Relaxed crystal structures

La3Bi5O8I8 (Cmm2), relaxed in r2SCAN+rVV10:
{"group": "Cmm2", "cell": {"a": 11.458, "b": 11.452, "c": 9.235}, "sites": [["La", "2a", 0, 0, 0.134], ["Bi", "2b", 0, 0.5, 0.124], ["Bi", "4c", 0.25, 0.25, 0.1219], ["La", "4d", 0.25, 0, 0.8557], ["Bi", "4e", 0, 0.2508, 0.8717], ["O", "8f", 0.1261, 0.1297, -0.0056], ["O", "8f", 0.3781, 0.1259, -0.004], ["I", "4d", 0.2508, 0, 0.323], ["I", "4e", 0, 0.2493, 0.3287], ["I", "2a", 0, 0, 0.6636], ["I", "2b", 0, 0.5, 0.6617], ["I", "4c", 0.25, 0.25, 0.66]]}

Y3Bi5O8I8 (Cmm2), relaxed in r2SCAN+rVV10:
{"group": "Cmm2", "cell": {"a": 11.217, "b": 11.219, "c": 9.216}, "sites": [["Y", "2a", 0, 0, 0.122], ["Bi", "2b", 0, 0.5, 0.1288], ["Bi", "4c", 0.25, 0.25, 0.1287], ["Y", "4d", 0.2487, 0, 0.876], ["Bi", "4e", 0, 0.2496, 0.8707], ["O", "8f", 0.1253, 0.124, -0.0011], ["O", "8f", 0.3748, 0.1238, -0.0024], ["I", "4d", 0.2443, 0, 0.328], ["I", "4e", 0, 0.244, 0.3286], ["I", "2a", 0, 0, 0.6732], ["I", "2b", 0, 0.5, 0.6716], ["I", "4c", 0.25, 0.25, 0.6724]]}

Pb2BiO2I2F (P4/nmm), relaxed in r2SCAN+rVV10:
{"group": "P4/nmm", "origin": 2, "cell": {"a": 4.051, "c": 23.346}, "sites": [["F", "2a", 0.75, 0.25, 0], ["Pb", "2c", 0.25, 0.25, 0.0644], ["I", "2c", 0.25, 0.25, 0.8641], ["Pb", "2c", 0.25, 0.25, 0.2561], ["O", "4f", 0.75, 0.25, 0.3051], ["Bi", "2c", 0.25, 0.25, 0.6432], ["I", "2c", 0.25, 0.25, 0.4341]]}

La3Bi5O8I8 (P4mm), relaxed in r2SCAN+rVV10:
{"group": "P4mm", "cell": {"a": 8.106, "c": 9.21}, "sites": [["Bi", "1a", 0, 0, 0.13], ["La", "1b", 0.5, 0.5, 0.1448], ["La", "2c", 0.5, 0, 0.1464], ["Bi", "4d", 0.2506, 0.2506, 0.8798], ["O", "4e", 0.2437, 0, 0.0088], ["O", "4f", 0.2477, 0.5, 0.0087], ["I", "4d", 0.2514, 0.2514, 0.3455], ["I", "1a", 0, 0, 0.6778], ["I", "1b", 0.5, 0.5, 0.68], ["I", "2c", 0.5, 0, 0.6819]]}

La3Bi5O8I4Br4 (Cmm2), relaxed in r2SCAN+rVV10:
{"group": "Cmm2", "cell": {"a": 11.36, "b": 11.358, "c": 8.681}, "sites": [["La", "2a", 0, 0, 0.15], ["Bi", "2b", 0, 0.5, 0.133], ["Bi", "4c", 0.25, 0.25, 0.1306], ["La", "4d", 0.2499, 0, 0.8454], ["Bi", "4e", 0, 0.2504, 0.863], ["O", "8f", 0.1265, 0.1302, -0.006], ["O", "8f", 0.3785, 0.1252, -0.003], ["Br", "4d", 0.2476, 0, 0.3112], ["Br", "4e", 0, 0.246, 0.3174], ["I", "2a", 0, 0, 0.6393], ["I", "2b", 0, 0.5, 0.6377], ["I", "4c", 0.25, 0.25, 0.6369]]}

La3Bi5O8I4Cl4 (Cmm2), relaxed in r2SCAN+rVV10:
{"group": "Cmm2", "cell": {"a": 11.317, "b": 11.318, "c": 8.294}, "sites": [["La", "2a", 0, 0, 0.161], ["Bi", "2b", 0, 0.5, 0.1381], ["Bi", "4c", 0.25, 0.25, 0.1352], ["La", "4d", 0.2499, 0, 0.8367], ["Bi", "4e", 0, 0.2502, 0.8552], ["O", "8f", 0.1268, 0.1308, -0.0094], ["O", "8f", 0.3789, 0.1249, -0.0041], ["Cl", "4d", 0.2442, 0, 0.2975], ["Cl", "4e", 0, 0.2422, 0.3048], ["I", "2a", 0, 0, 0.6186], ["I", "2b", 0, 0.5, 0.6171], ["I", "4c", 0.25, 0.25, 0.6172]]}

Y3Bi5O8I4Br4 (Cmm2), relaxed in r2SCAN+rVV10:
{"group": "Cmm2", "cell": {"a": 11.107, "b": 11.111, "c": 8.722}, "sites": [["Y", "2a", 0, 0, 0.136], ["Bi", "2b", 0, 0.5, 0.1398], ["Bi", "4c", 0.25, 0.25, 0.1405], ["Y", "4d", 0.249, 0, 0.87], ["Bi", "4e", 0, 0.2489, 0.8649], ["O", "8f", 0.1261, 0.1249, 0.0006], ["O", "8f", 0.3755, 0.123, 0.0023], ["Br", "4d", 0.2376, 0, 0.3189], ["Br", "4e", 0, 0.2375, 0.3193], ["I", "2a", 0, 0, 0.6573], ["I", "2b", 0, 0.5, 0.6524], ["I", "4c", 0.25, 0.25, 0.6544]]}

La3Bi5O8I4Cl4 (P4mm), relaxed in r2SCAN+rVV10:
{"group": "P4mm", "cell": {"a": 5.68, "c": 16.249}, "sites": [["O", "4d", 0.2538, 0.2538, 0], ["La", "1a", 0, 0, 0.0821], ["Bi", "1b", 0.5, 0.5, 0.0675], ["Cl", "2c", 0.5, 0, 0.159], ["Cl", "1a", 0, 0, 0.2747], ["Cl", "1b", 0.5, 0.5, 0.2803], ["La", "2c", 0.5, 0, 0.3577], ["O", "4d", 0.2488, 0.2488, 0.4356], ["Bi", "1a", 0, 0, 0.5096], ["Bi", "1b", 0.5, 0.5, 0.5085], ["I", "2c", 0.5, 0, 0.624], ["I", "1a", 0, 0, 0.8152], ["I", "1b", 0.5, 0.5, 0.8119], ["Bi", "2c", 0.5, 0, 0.9245]]}

La3Bi5O8I4Cl4 (Pmm2), relaxed in r2SCAN+rVV10:
{"group": "Pmm2", "cell": {"a": 5.668, "b": 5.68, "c": 16.398}, "sites": [["O", "4i", 0.2485, 0.2582, 0], ["La", "1a", 0, 0, 0.0827], ["Bi", "1d", 0.5, 0.5, 0.0677], ["Cl", "1c", 0.5, 0, 0.1516], ["Cl", "1b", 0, 0.5, 0.1611], ["Cl", "1a", 0, 0, 0.2749], ["Cl", "1d", 0.5, 0.5, 0.281], ["La", "1b", 0, 0.5, 0.3509], ["Bi", "1c", 0.5, 0, 0.3661], ["O", "4i", 0.2526, 0.2449, 0.434], ["Bi", "1a", 0, 0, 0.5082], ["Bi", "1d", 0.5, 0.5, 0.5071], ["I", "1c", 0.5, 0, 0.6213], ["I", "1b", 0, 0.5, 0.618], ["I", "1a", 0, 0, 0.8109], ["I", "1d", 0.5, 0.5, 0.8088], ["La", "1c", 0.5, 0, 0.9212], ["Bi", "1b", 0, 0.5, 0.9289]]}
